Relaxed structures: P42/n Nb3Si(110) on Fm-3m Au(111)

1 cell of Nb3Si(110) on 10 of Au(111), with [001] along [1-21]; the film is strained by +0.7% and −3.0% in the plane and +1.1% along its normal. The learned potential PET-MAD placed the film on the substrate, for up to three pairs of terminations. DFT then relaxed up to 6 Å on each side of the interface, with the rest of the substrate held and the rest of the film rigid, and the same atoms of each slab alone.

The interface (50 Au, 48 Nb and 16 Si atoms), relaxed in r2SCAN+rVV10:
114
Lattice="0 5.0357 0 -14.5368 0 0 0 0 38.4" pbc="T T F"
Au -14.535 1.676 6.851
Au -11.628 1.676 6.851
Au -8.721 1.676 6.851
Au -5.813 1.676 6.851
Au -2.906 1.676 6.851
Au -13.082 4.194 6.851
Au -10.174 4.194 6.851
Au -7.267 4.194 6.851
Au -4.36 4.194 6.851
Au -1.452 4.194 6.851
Au -13.083 2.514 9.278
Au -10.176 2.514 9.278
Au -7.268 2.514 9.278
Au -4.361 2.514 9.278
Au -1.454 2.514 9.278
Au -11.629 5.032 9.278
Au -8.722 5.032 9.278
Au -5.814 5.032 9.278
Au -2.907 5.032 9.278
Au 0 5.032 9.278
Au -13.083 0.839 11.65
Au -10.176 0.839 11.65
Au -7.268 0.839 11.65
Au -4.361 0.839 11.65
Au -1.454 0.839 11.65
Au -11.629 3.357 11.65
Au -8.722 3.357 11.65
Au -5.815 3.357 11.65
Au -2.907 3.357 11.65
Au 0 3.357 11.65
Au -5.84 1.754 13.937
Au -2.862 1.631 13.969
Au -0.013 1.635 14.03
Au -11.63 1.687 14.04
Au -13.105 4.248 13.97
Au -10.146 4.154 13.983
Au -4.375 4.236 14.022
Au -8.699 1.651 14.106
Au -7.292 4.17 14.055
Au -1.43 4.152 14.13
Au -6.035 0.355 16.279
Au -4.266 2.45 16.257
Au -13.261 2.748 16.28
Au -11.536 4.931 16.335
Au -10.184 2.344 16.465
Au -1.467 2.251 16.46
Au -8.743 4.806 16.473
Au -2.968 4.877 16.469
Au -13.988 0.347 17.402
Au -6.65 3.006 17.43
Nb -10.285 0.691 18.73
Nb -4.666 0.832 18.718
Nb -11.939 3.131 18.714
Nb -3.027 3.181 18.696
Nb -7.316 0.621 18.845
Nb -0.052 2.986 18.841
Nb -1.746 0.548 18.949
Nb -8.998 3.213 18.944
Nb -13.148 0.536 19.974
Nb -5.887 3.271 20.008
Si -3.698 4.521 20.745
Si -10.965 4.341 20.774
Si -7.944 2.003 21.026
Si -0.653 1.73 21.068
Nb -10.607 1.841 21.298
Nb -3.317 1.973 21.294
Nb -1.209 4.288 21.434
Nb -8.474 4.496 21.45
Nb -5.845 0.689 21.703
Nb -13.122 3.116 21.697
Nb -13.391 0.677 23.091
Nb -6.124 3.102 23.097
Nb -3.487 4.324 23.376
Nb -10.749 4.511 23.394
Nb -8.647 1.802 23.527
Nb -1.376 1.978 23.534
Si -4.019 1.785 23.742
Si -11.297 2.017 23.74
Si -8.296 4.289 24.112
Si -1.034 4.519 24.111
Nb -6.053 0.496 24.746
Nb -13.327 3.289 24.75
Nb -3.042 0.577 25.906
Nb -10.308 3.209 25.908
Nb -11.936 0.769 25.985
Nb -4.662 3.011 25.991
Nb -0.027 0.77 26.145
Nb -7.293 3.014 26.149
Nb -8.917 0.577 26.229
Nb -1.651 3.203 26.23
Nb -5.901 0.478 27.331
Nb -13.171 3.305 27.332
Si -3.633 4.288 28.037
Si -10.904 4.531 28.037
Si -7.935 1.746 28.38
Si -0.666 2.034 28.382
Nb -3.254 1.791 28.576
Nb -10.524 1.993 28.578
Nb -13.052 0.744 28.9
Nb -5.782 3.041 28.899
Nb -8.445 4.303 28.852
Nb -1.176 4.513 28.854
Nb -6.15 0.654 30.241
Nb -13.42 3.132 30.243
Nb -3.491 4.283 30.668
Nb -10.76 4.532 30.669
Nb -1.399 1.692 30.848
Nb -8.67 2.09 30.845
Si -4.027 1.788 31.141
Si -11.297 1.991 31.145
Si -1.077 4.166 31.545
Si -8.345 4.652 31.542
Nb -13.412 0.449 31.576
Nb -6.144 3.33 31.573

The strained slab of P42/n Nb3Si(110) alone (48 Nb and 16 Si atoms), relaxed in r2SCAN+rVV10:
64
Lattice="0 5.0357 0 -14.5368 0 0 0 0 25.92" pbc="T T F"
Nb -10.403 0.605 6.504
Nb -4.852 0.722 6.609
Nb -11.97 3.049 6.606
Nb -14.486 3.118 6.63
Nb -1.915 0.569 6.744
Nb -2.677 3.081 6.676
Nb -7.315 0.696 6.757
Nb -9.092 3.267 6.825
Nb -13.259 0.567 7.614
Nb -5.943 3.247 7.602
Si -11.09 4.41 8.608
Si -3.801 4.45 8.565
Si -0.749 1.83 8.736
Si -7.91 2.109 8.87
Nb -10.596 1.888 9.038
Nb -3.383 1.929 9.069
Nb -1.254 4.361 9.201
Nb -8.548 4.587 9.182
Nb -13.172 3.125 9.511
Nb -5.902 0.662 9.555
Nb -13.386 0.68 10.821
Nb -6.119 3.128 10.843
Nb -3.472 4.338 11.169
Nb -10.746 4.527 11.191
Nb -8.663 1.813 11.309
Nb -1.389 1.985 11.273
Si -4.019 1.801 11.513
Si -11.297 2.033 11.511
Si -8.296 4.305 11.883
Si -1.035 4.535 11.882
Nb -6.054 0.512 12.518
Nb -13.328 3.305 12.522
Nb -3.043 0.593 13.677
Nb -10.309 3.224 13.679
Nb -11.936 0.784 13.757
Nb -4.663 3.027 13.762
Nb -0.028 0.786 13.917
Nb -7.294 3.03 13.921
Nb -8.918 0.593 14
Nb -1.652 3.219 14.001
Nb -5.902 0.494 15.102
Nb -13.172 3.321 15.103
Si -3.634 4.304 15.809
Si -10.905 4.547 15.808
Si -7.935 1.761 16.152
Si -0.666 2.05 16.154
Nb -3.255 1.807 16.348
Nb -10.524 2.009 16.349
Nb -8.446 4.319 16.623
Nb -1.176 4.529 16.626
Nb -13.052 0.76 16.671
Nb -5.782 3.056 16.671
Nb -6.151 0.67 18.013
Nb -13.42 3.147 18.015
Nb -3.491 4.299 18.44
Nb -10.761 4.548 18.44
Nb -1.399 1.708 18.619
Nb -8.67 2.106 18.616
Si -4.028 1.804 18.913
Si -11.298 2.007 18.916
Nb -13.413 0.465 19.347
Nb -6.144 3.346 19.344
Si -1.078 4.182 19.317
Si -8.345 4.667 19.314

The interface (50 Au, 48 Nb and 16 Si atoms), relaxed in r2SCAN+rVV10:
114
Lattice="0 5.0357 0 -14.5368 0 0 0 0 38.4" pbc="T T F"
Au -14.535 1.676 6.911
Au -11.628 1.676 6.911
Au -8.721 1.676 6.911
Au -5.813 1.676 6.911
Au -2.906 1.676 6.911
Au -13.082 4.194 6.911
Au -10.174 4.194 6.911
Au -7.267 4.194 6.911
Au -4.36 4.194 6.911
Au -1.452 4.194 6.911
Au -13.083 2.514 9.339
Au -10.176 2.514 9.339
Au -7.268 2.514 9.339
Au -4.361 2.514 9.339
Au -1.454 2.514 9.339
Au -11.629 5.032 9.339
Au -8.722 5.032 9.339
Au -5.814 5.032 9.339
Au -2.907 5.032 9.339
Au 0 5.032 9.339
Au -13.083 0.839 11.71
Au -10.176 0.839 11.71
Au -7.268 0.839 11.71
Au -4.361 0.839 11.71
Au -1.454 0.839 11.71
Au -11.629 3.357 11.71
Au -8.722 3.357 11.71
Au -5.815 3.357 11.71
Au -2.907 3.357 11.71
Au 0 3.357 11.71
Au -1.443 4.075 14.027
Au -4.396 4.188 14.044
Au -0.047 1.563 14.069
Au -11.628 1.667 14.055
Au -8.717 1.749 14.079
Au -5.807 1.762 14.086
Au -13.029 4.145 14.121
Au -10.171 4.303 14.098
Au -7.296 4.284 14.063
Au -2.95 1.636 14.183
Au -10.225 2.68 16.331
Au -2.926 4.634 16.342
Au -5.801 0.139 16.371
Au -13.099 2.151 16.391
Au -7.263 2.773 16.454
Au -0.021 4.549 16.46
Au -8.73 0.278 16.6
Au -1.447 2.006 16.631
Au -4.443 2.457 17.292
Au -11.741 4.861 17.291
Nb -11.607 2.353 18.741
Nb -8.975 3.502 18.747
Nb -4.34 4.973 18.741
Nb -14.118 1.025 18.844
Nb -6.85 1.256 18.823
Nb -1.71 3.821 18.773
Si -9.438 0.981 19.124
Si -2.17 1.305 19.135
Si -13.812 3.535 19.53
Si -6.545 3.786 19.524
Nb -4.281 2.514 20.15
Nb -11.546 4.811 20.148
Nb -1.25 2.494 21.324
Nb -8.522 4.827 21.313
Nb -2.884 0.034 21.43
Nb -10.151 2.255 21.421
Nb -5.528 0.007 21.573
Nb -12.789 2.283 21.575
Nb -7.15 2.418 21.61
Nb -14.413 4.905 21.615
Nb -4.123 2.551 22.823
Nb -11.393 4.78 22.826
Si -9.149 3.537 23.441
Si -1.883 3.781 23.449
Si -13.428 1.038 23.811
Si -6.15 1.27 23.811
Nb -8.789 1.051 23.98
Nb -1.519 1.227 23.981
Nb -13.962 3.583 24.178
Nb -6.693 3.759 24.174
Nb -11.312 2.351 24.432
Nb -4.043 4.978 24.431
Nb -4.358 2.346 25.831
Nb -11.626 4.975 25.829
Nb -1.711 3.565 26.085
Nb -8.976 3.738 26.079
Nb -6.88 1.063 26.277
Nb -14.148 1.235 26.28
Si -2.249 1.018 26.448
Si -9.508 1.25 26.45
Si -6.524 3.552 26.819
Si -13.785 3.782 26.82
Nb -11.542 2.536 27.441
Nb -4.278 4.783 27.445
Nb -8.55 2.441 28.588
Nb -1.279 4.877 28.588
Nb -2.866 2.303 28.684
Nb -10.132 5.013 28.685
Nb -12.788 0.056 28.877
Nb -5.523 2.233 28.874
Nb -14.373 2.48 28.961
Nb -7.108 4.839 28.961
Nb -11.362 2.506 30.153
Nb -4.091 4.812 30.153
Si -1.816 3.565 30.758
Si -9.085 3.753 30.761
Nb -1.478 1.062 31.104
Nb -8.743 1.222 31.1
Si -6.15 0.989 31.311
Si -13.422 1.295 31.315
Nb -6.568 3.516 31.284
Nb -13.836 3.803 31.283
Nb -3.955 2.315 31.5
Nb -11.22 5.009 31.499

The strained slab of P42/n Nb3Si(110) alone (48 Nb and 16 Si atoms), relaxed in r2SCAN+rVV10:
64
Lattice="0 5.0357 0 -14.5368 0 0 0 0 25.92" pbc="T T F"
Nb -4.456 0 6.609
Nb -11.727 2.317 6.605
Si -9.567 0.955 6.765
Si -2.294 1.36 6.771
Nb -9.125 3.49 6.822
Nb -1.857 3.86 6.823
Nb -14.256 1.07 7.028
Nb -6.992 1.244 7.033
Si -13.865 3.587 7.26
Si -6.595 3.763 7.259
Nb -4.346 2.542 7.941
Nb -11.617 4.81 7.942
Nb -1.337 2.514 9.131
Nb -8.609 4.836 9.127
Nb -2.908 0.096 9.206
Nb -10.178 2.219 9.201
Nb -5.568 0.004 9.396
Nb -12.834 2.314 9.395
Nb -7.154 2.474 9.487
Nb -14.421 4.88 9.487
Nb -4.15 2.56 10.65
Nb -11.423 4.795 10.652
Si -9.188 3.535 11.252
Si -1.92 3.807 11.257
Si -13.453 1.05 11.641
Si -6.175 1.283 11.641
Nb -8.815 1.063 11.81
Nb -1.544 1.239 11.811
Nb -13.988 3.596 12.008
Nb -6.719 3.772 12.003
Nb -11.337 2.363 12.262
Nb -4.069 4.99 12.261
Nb -4.384 2.358 13.661
Nb -11.652 4.987 13.659
Nb -1.736 3.577 13.915
Nb -9.002 3.751 13.909
Nb -6.906 1.075 14.107
Nb -14.174 1.247 14.11
Si -2.275 1.031 14.277
Si -9.534 1.263 14.28
Si -6.549 3.564 14.649
Si -13.81 3.794 14.649
Nb -11.567 2.549 15.271
Nb -4.304 4.795 15.275
Nb -8.576 2.453 16.418
Nb -1.305 4.889 16.418
Nb -2.892 2.316 16.514
Nb -10.158 5.025 16.515
Nb -12.814 0.068 16.706
Nb -5.549 2.245 16.704
Nb -14.399 2.493 16.791
Nb -7.134 4.851 16.79
Nb -11.388 2.518 17.983
Nb -4.117 4.824 17.983
Si -1.842 3.578 18.587
Si -9.111 3.765 18.59
Nb -1.503 1.074 18.934
Nb -8.768 1.234 18.929
Si -6.175 1.001 19.141
Si -13.447 1.307 19.145
Nb -6.594 3.528 19.113
Nb -13.862 3.816 19.113
Nb -3.981 2.328 19.329
Nb -11.246 5.021 19.329

The interface (50 Au, 48 Nb and 16 Si atoms), relaxed in r2SCAN+rVV10:
114
Lattice="0 5.0357 0 -14.5368 0 0 0 0 38.4" pbc="T T F"
Au -14.535 1.676 6.936
Au -11.628 1.676 6.936
Au -8.721 1.676 6.936
Au -5.813 1.676 6.936
Au -2.906 1.676 6.936
Au -13.082 4.194 6.936
Au -10.174 4.194 6.936
Au -7.267 4.194 6.936
Au -4.36 4.194 6.936
Au -1.452 4.194 6.936
Au -13.083 2.514 9.363
Au -10.176 2.514 9.363
Au -7.268 2.514 9.363
Au -4.361 2.514 9.363
Au -1.454 2.514 9.363
Au -11.629 5.032 9.363
Au -8.722 5.032 9.363
Au -5.814 5.032 9.363
Au -2.907 5.032 9.363
Au 0 5.032 9.363
Au -13.083 0.839 11.735
Au -10.176 0.839 11.735
Au -7.268 0.839 11.735
Au -4.361 0.839 11.735
Au -1.454 0.839 11.735
Au -11.629 3.357 11.735
Au -8.722 3.357 11.735
Au -5.815 3.357 11.735
Au -2.907 3.357 11.735
Au 0 3.357 11.735
Au -11.771 1.591 13.948
Au -4.514 4.061 13.987
Au -8.486 1.755 14.063
Au -2.76 1.904 14.084
Au -1.214 4.278 14.058
Au -10.064 4.423 14.153
Au -12.903 4.119 14.311
Au -7.26 4.264 14.27
Au -5.626 1.553 14.388
Au -14.493 1.754 14.399
Au -3.032 0.008 15.934
Au -10.299 2.419 15.955
Au -7.131 2.579 16.549
Au -14.4 4.917 16.557
Au -8.661 0.203 16.893
Au -1.427 2.243 16.929
Au -5.662 0.104 17.022
Au -12.939 2.385 17.006
Au -4.16 2.671 17.063
Au -11.406 4.86 17.061
Nb -9.724 2.662 18.468
Nb -2.471 4.841 18.461
Si -0.198 3.605 18.644
Si -7.459 3.9 18.644
Si -4.558 1.198 19.142
Si -11.833 1.281 19.126
Nb -14.495 1.108 19.292
Nb -7.221 1.361 19.281
Nb -12.316 3.751 19.618
Nb -5.048 3.764 19.624
Nb -9.708 0.041 19.819
Nb -2.439 2.438 19.828
Nb -2.845 0.075 21.285
Nb -10.111 2.408 21.282
Nb -7.44 3.643 21.307
Nb -0.173 3.871 21.305
Nb -12.619 1.13 21.62
Nb -5.35 1.356 21.626
Si -7.964 1.093 21.78
Si -0.697 1.387 21.784
Si -12.285 3.613 22.206
Si -5.017 3.909 22.21
Nb -2.731 2.677 22.818
Nb -9.999 4.845 22.815
Nb -1.339 0.122 24.046
Nb -8.613 2.365 24.04
Nb -14.257 2.556 23.961
Nb -6.986 4.96 23.963
Nb -3.971 0.119 24.204
Nb -11.241 2.363 24.2
Nb -5.594 2.556 24.284
Nb -12.866 4.966 24.285
Nb -2.575 2.639 25.447
Nb -9.851 4.884 25.447
Si -7.61 3.64 26.079
Si -0.335 3.874 26.082
Si -11.884 1.136 26.452
Si -4.606 1.368 26.452
Nb -7.245 1.149 26.622
Nb -14.512 1.325 26.622
Nb -12.414 3.678 26.779
Nb -5.148 3.854 26.775
Nb -2.5 0.027 27.103
Nb -9.769 2.454 27.103
Nb -10.043 0.013 28.436
Nb -2.776 2.469 28.439
Nb -0.098 3.652 28.754
Nb -7.364 3.874 28.755
Nb -5.309 1.191 28.915
Nb -12.578 1.297 28.916
Si -0.696 1.096 29.072
Si -7.967 1.397 29.066
Si -4.863 3.712 29.363
Si -12.134 3.817 29.367
Nb -9.949 2.583 30.271
Nb -2.677 4.934 30.277
Nb -6.777 2.596 31.118
Nb -14.053 4.912 31.12
Nb -1.328 2.484 31.177
Nb -8.588 5.027 31.16
Nb -11.152 0.069 31.337
Nb -3.883 2.429 31.336
Nb -12.732 2.494 31.423
Nb -5.454 5.024 31.43

The strained slab of P42/n Nb3Si(110) alone (48 Nb and 16 Si atoms), relaxed in r2SCAN+rVV10:
64
Lattice="0 5.0357 0 -14.5368 0 0 0 0 25.92" pbc="T T F"
Nb -9.827 2.619 6.488
Nb -2.559 4.915 6.489
Si -0.383 3.54 6.58
Si -7.651 3.993 6.582
Si -11.94 1.203 7.008
Si -4.672 1.295 7.009
Nb -0.05 1.055 7.275
Nb -7.318 1.443 7.276
Nb -12.488 3.698 7.477
Nb -5.219 3.835 7.478
Nb -2.564 2.498 7.837
Nb -9.833 5.035 7.836
Nb -2.89 0.104 9.196
Nb -10.159 2.394 9.194
Nb -7.464 3.642 9.305
Nb -0.197 3.89 9.302
Nb -12.692 1.138 9.559
Nb -5.423 1.361 9.561
Si -8.021 1.088 9.74
Si -0.753 1.409 9.739
Si -12.295 3.63 10.103
Si -5.025 3.906 10.104
Nb -2.772 2.684 10.783
Nb -10.042 4.851 10.784
Nb -14.29 2.564 11.898
Nb -7.019 4.968 11.9
Nb -1.373 0.129 11.983
Nb -8.647 2.372 11.977
Nb -4.004 0.127 12.141
Nb -11.275 2.371 12.137
Nb -5.628 2.563 12.221
Nb -12.899 4.973 12.222
Nb -2.609 2.646 13.384
Nb -9.885 4.892 13.384
Si -7.644 3.647 14.016
Si -0.368 3.882 14.019
Si -11.918 1.143 14.389
Si -4.64 1.376 14.389
Nb -7.279 1.157 14.559
Nb -0.009 1.332 14.559
Nb -12.447 3.685 14.716
Nb -5.182 3.862 14.712
Nb -2.534 0.035 15.04
Nb -9.803 2.462 15.04
Nb -10.077 0.021 16.373
Nb -2.809 2.477 16.376
Nb -0.132 3.659 16.691
Nb -7.397 3.882 16.692
Nb -5.343 1.198 16.852
Nb -12.612 1.304 16.854
Si -0.73 1.104 17.009
Si -8.001 1.405 17.003
Si -4.897 3.72 17.3
Si -12.168 3.825 17.304
Nb -9.983 2.591 18.209
Nb -2.711 4.941 18.214
Nb -1.362 2.492 19.114
Nb -6.81 2.604 19.055
Nb -14.087 4.919 19.057
Nb -8.622 5.035 19.097
Nb -11.186 0.076 19.274
Nb -3.917 2.437 19.273
Nb -12.766 2.502 19.36
Nb -5.488 5.031 19.367
